Relaxed structures from a DFT study of anatase TiO2; (100) film at -1% biaxial strain

They can include metastable forms, forms that only their symmetry keeps from distorting, and reference structures, such as a clean host or a free molecule. Many lattices were held, and may come from another functional. Learned potentials proposed many of the starting structures, and made any amorphous part.

A crystal, started in the anatase structure (TiO2), relaxed in PBEsol while clamped as a (100) film:
{"group": "Imma", "cell": {"a": 3.732, "b": 3.802, "c": 9.457}, "sites": [["O", "4e", 0, 0.25, 0.3338], ["O", "4e", 0, 0.25, 0.9162], ["Ti", "4e", 0, 0.25, 0.123]]}

A crystal, started in the anatase structure (TiO2), relaxed in r2SCAN+rVV10 while clamped as a (100) film:
{"group": "Imma", "cell": {"a": 3.737, "b": 3.806, "c": 9.433}, "sites": [["O", "4e", 0, 0.25, 0.3343], ["O", "4e", 0, 0.25, 0.9157], ["Ti", "4e", 0, 0.25, 0.1231]]}

A crystal, started in the anatase structure (TiO2), relaxed in LDA while clamped as a (100) film:
{"group": "Imma", "cell": {"a": 3.705, "b": 3.773, "c": 9.367}, "sites": [["O", "4e", 0, 0.25, 0.3342], ["O", "4e", 0, 0.25, 0.9156], ["Ti", "4e", 0, 0.25, 0.1231]]}
